Relaxed structures: Pnnm OsP2(101) on Fd-3m Ge(110)

2 cells of OsP2(101) on 3 of Ge(110), with [010] along [001]; the film is strained by +2.2% and −4.0% in the plane and +0.4% along its normal. The learned potential PET-MAD placed the film on the substrate, for up to three pairs of terminations. DFT then relaxed up to 6 Å on each side of the interface, with the rest of the substrate held and the rest of the film rigid, and the same atoms of each slab alone.

The interface (66 Ge, 6 H, 36 Os and 72 P atoms), relaxed in r2SCAN+rVV10:
180
Lattice="0 5.658 0 -12.0024 0 0 0 0 57.6" pbc="T T F"
H -11.991 1.942 6.694
H -7.991 1.942 6.694
H -3.99 1.942 6.694
H -10.001 5.136 6.69
H -6 5.136 6.69
H -1.999 5.136 6.69
Ge -11.999 2.852 7.936
Ge -7.998 2.852 7.936
Ge -3.997 2.852 7.936
Ge -9.998 4.229 7.936
Ge -5.997 4.229 7.936
Ge -1.997 4.229 7.936
Ge -9.998 0.001 9.907
Ge -5.998 0.001 9.907
Ge -1.997 0.001 9.907
Ge -11.998 1.418 9.907
Ge -7.998 1.418 9.907
Ge -3.997 1.418 9.907
Ge -12.001 2.829 11.91
Ge -8 2.829 11.91
Ge -3.999 2.829 11.91
Ge -9.999 4.246 11.909
Ge -5.999 4.246 11.909
Ge -1.998 4.246 11.909
Ge -10.002 0 13.91
Ge -6.001 0 13.91
Ge -2 0 13.91
Ge -8.002 1.415 13.91
Ge -4.001 1.415 13.91
Ge 0 1.415 13.91
Ge -8.002 2.829 15.911
Ge -4.001 2.829 15.911
Ge 0 2.829 15.911
Ge -10.002 4.244 15.911
Ge -6.001 4.244 15.911
Ge -2 4.244 15.911
Ge -10.002 0 17.911
Ge -6.001 0 17.911
Ge -2 0 17.911
Ge -8.002 1.415 17.911
Ge -4.001 1.415 17.911
Ge 0 1.415 17.911
Ge -8.002 2.829 19.911
Ge -4.001 2.829 19.911
Ge 0 2.829 19.911
Ge -10.002 4.244 19.911
Ge -6.001 4.244 19.911
Ge -2 4.244 19.911
Ge -10.002 0 21.912
Ge -6.001 0 21.912
Ge -2 0 21.912
Ge -8.002 1.415 21.912
Ge -4.001 1.415 21.912
Ge 0 1.415 21.912
Ge -11.997 2.844 23.88
Ge -7.989 2.811 23.93
Ge -4.01 2.826 23.924
Ge -9.989 4.213 23.872
Ge -2.019 4.252 23.928
Ge -5.987 4.274 23.951
Ge -11.959 1.369 25.814
Ge -1.997 0.081 25.883
Ge -8.041 1.329 25.9
Ge -10.011 5.531 25.899
Ge -5.963 0.052 25.959
Ge -3.968 1.54 26
Ge -0.24 2.73 27.801
Ge -7.952 2.721 27.891
Ge -3.903 3.037 27.992
Ge -10.126 4.111 27.974
Ge -6.041 4.318 27.967
Ge -1.871 4.524 27.976
P -10.309 0.014 29.779
P -1.231 1.593 29.755
P -7.306 1.527 29.86
P -4.337 0.119 30.064
Os -3.559 2.171 30.323
Os -6.504 5.069 30.325
Os -0.601 5.088 30.339
Os -9.521 2.22 30.351
P -11.751 2.942 30.694
P -5.742 2.92 30.675
P -2.768 4.326 30.712
P -8.735 4.354 30.693
P -11.753 0.088 32.39
P -5.754 0.091 32.449
P -8.75 1.532 32.398
P -2.733 1.535 32.424
Os -10.973 2.224 32.843
Os -1.982 5.049 32.848
Os -4.985 2.224 32.857
Os -7.982 5.052 32.856
P -10.226 4.361 33.249
P -7.224 2.926 33.253
P -1.217 2.918 33.256
P -4.226 4.349 33.265
P -7.207 0.088 34.974
P -1.206 0.088 34.974
P -10.204 1.53 34.973
P -4.202 1.53 34.973
Os -6.452 2.223 35.389
Os -0.45 2.223 35.389
Os -9.456 5.054 35.389
Os -3.454 5.054 35.389
P -8.695 2.919 35.801
P -2.693 2.919 35.801
P -11.697 4.358 35.803
P -5.696 4.358 35.803
P -8.702 0.088 37.524
P -2.701 0.088 37.524
P -11.699 1.53 37.522
P -5.698 1.53 37.522
Os -7.947 2.223 37.939
Os -1.946 2.223 37.939
Os -10.951 5.054 37.939
Os -4.95 5.054 37.939
P -10.19 2.919 38.351
P -4.189 2.919 38.351
P -7.191 4.358 38.352
P -1.19 4.358 38.352
P -10.198 0.088 40.073
P -4.197 0.088 40.073
P -7.193 1.53 40.072
P -1.192 1.53 40.072
Os -9.443 2.223 40.488
Os -3.441 2.223 40.488
Os -6.445 5.054 40.488
Os -0.444 5.054 40.488
P -11.685 2.919 40.9
P -5.684 2.919 40.9
P -8.687 4.358 40.902
P -2.686 4.358 40.902
P -11.693 0.088 42.623
P -5.692 0.088 42.623
P -8.689 1.53 42.621
P -2.688 1.53 42.621
Os -10.938 2.223 43.038
Os -4.937 2.223 43.038
Os -7.941 5.054 43.038
Os -1.939 5.054 43.038
P -7.18 2.919 43.45
P -1.179 2.919 43.45
P -10.182 4.358 43.451
P -4.181 4.358 43.451
P -7.187 0.088 45.172
P -1.186 0.088 45.172
P -10.184 1.53 45.171
P -4.183 1.53 45.171
Os -6.432 2.223 45.587
Os -0.431 2.223 45.587
Os -9.436 5.054 45.587
Os -3.435 5.054 45.587
P -8.675 2.919 45.999
P -2.674 2.919 45.999
P -11.678 4.358 46.001
P -5.677 4.358 46.001
P -8.658 0.089 47.7
P -2.656 0.089 47.7
P -11.655 1.53 47.7
P -5.654 1.53 47.7
Os -7.881 2.218 48.092
Os -1.88 2.218 48.092
Os -10.883 5.061 48.092
Os -4.882 5.061 48.092
P -10.121 2.917 48.51
P -4.12 2.917 48.51
P -7.125 4.362 48.515
P -1.123 4.362 48.515
P -10.189 0.094 50.416
P -4.188 0.094 50.416
P -7.19 1.527 50.42
P -1.189 1.527 50.42
Os -9.42 2.28 50.538
Os -3.419 2.28 50.538
Os -6.42 5.003 50.54
Os -0.419 5.003 50.54
P -11.593 2.941 50.955
P -5.592 2.941 50.955
P -8.593 4.341 50.958
P -2.591 4.341 50.958

The strained slab of Pnnm OsP2(101) alone (36 Os and 72 P atoms), relaxed in r2SCAN+rVV10:
108
Lattice="0 5.658 0 -12.0024 0 0 0 0 34.56" pbc="T T F"
P -10.215 0.098 6.737
P -4.214 0.098 6.737
P -7.214 1.516 6.735
P -1.213 1.516 6.735
Os -9.384 2.157 7.166
Os -3.383 2.157 7.166
Os -6.384 5.115 7.167
Os -0.383 5.115 7.167
P -11.622 2.939 7.393
P -5.621 2.939 7.393
P -8.621 4.333 7.393
P -2.62 4.333 7.393
P -11.714 0.096 9.23
P -5.712 0.096 9.23
P -8.712 1.518 9.229
P -2.711 1.518 9.229
Os -10.959 2.234 9.646
Os -4.958 2.234 9.646
Os -7.959 5.037 9.645
Os -1.957 5.037 9.645
P -7.185 2.917 10.05
P -1.184 2.917 10.05
P -10.186 4.354 10.05
P -4.185 4.354 10.05
P -7.169 0.084 11.767
P -1.168 0.084 11.767
P -10.166 1.527 11.765
P -4.165 1.527 11.765
Os -6.414 2.219 12.182
Os -0.413 2.219 12.182
Os -9.418 5.051 12.182
Os -3.417 5.051 12.182
P -8.657 2.916 12.594
P -2.655 2.916 12.594
P -11.659 4.354 12.595
P -5.658 4.354 12.595
P -8.665 0.084 14.316
P -2.663 0.084 14.316
P -11.661 1.527 14.315
P -5.66 1.527 14.315
Os -7.909 2.219 14.731
Os -1.908 2.219 14.731
Os -10.913 5.051 14.731
Os -4.912 5.051 14.731
P -10.152 2.916 15.143
P -4.151 2.916 15.143
P -7.154 4.354 15.145
P -1.153 4.354 15.145
P -10.16 0.084 16.866
P -4.159 0.084 16.866
P -7.155 1.527 16.864
P -1.154 1.527 16.864
Os -9.405 2.219 17.281
Os -3.404 2.219 17.281
Os -6.407 5.051 17.28
Os -0.406 5.051 17.28
P -11.648 2.916 17.692
P -5.646 2.916 17.692
P -8.649 4.354 17.694
P -2.648 4.354 17.694
P -11.655 0.084 19.415
P -5.654 0.084 19.415
P -8.651 1.527 19.414
P -2.65 1.527 19.414
Os -10.9 2.219 19.83
Os -4.899 2.219 19.83
Os -7.903 5.051 19.83
Os -1.902 5.051 19.83
P -7.142 2.916 20.242
P -1.141 2.916 20.242
P -10.145 4.354 20.244
P -4.143 4.354 20.244
P -7.15 0.084 21.965
P -1.149 0.084 21.965
P -10.146 1.527 21.963
P -4.145 1.527 21.963
Os -6.395 2.219 22.38
Os -0.393 2.219 22.38
Os -9.398 5.051 22.379
Os -3.397 5.051 22.379
P -8.637 2.916 22.791
P -2.636 2.916 22.791
P -11.64 4.354 22.793
P -5.639 4.354 22.793
P -8.62 0.086 24.493
P -2.619 0.086 24.493
P -11.618 1.527 24.492
P -5.616 1.527 24.492
Os -7.843 2.215 24.885
Os -1.842 2.215 24.885
Os -10.846 5.058 24.884
Os -4.844 5.058 24.884
P -10.083 2.914 25.302
P -4.082 2.914 25.302
P -7.087 4.359 25.307
P -1.086 4.359 25.307
P -10.151 0.091 27.209
P -4.15 0.091 27.209
P -7.152 1.524 27.212
P -1.151 1.524 27.212
Os -9.382 2.277 27.33
Os -3.381 2.277 27.33
Os -6.382 4.999 27.332
Os -0.381 4.999 27.332
P -11.556 2.938 27.748
P -5.554 2.938 27.748
P -8.555 4.338 27.751
P -2.554 4.338 27.751
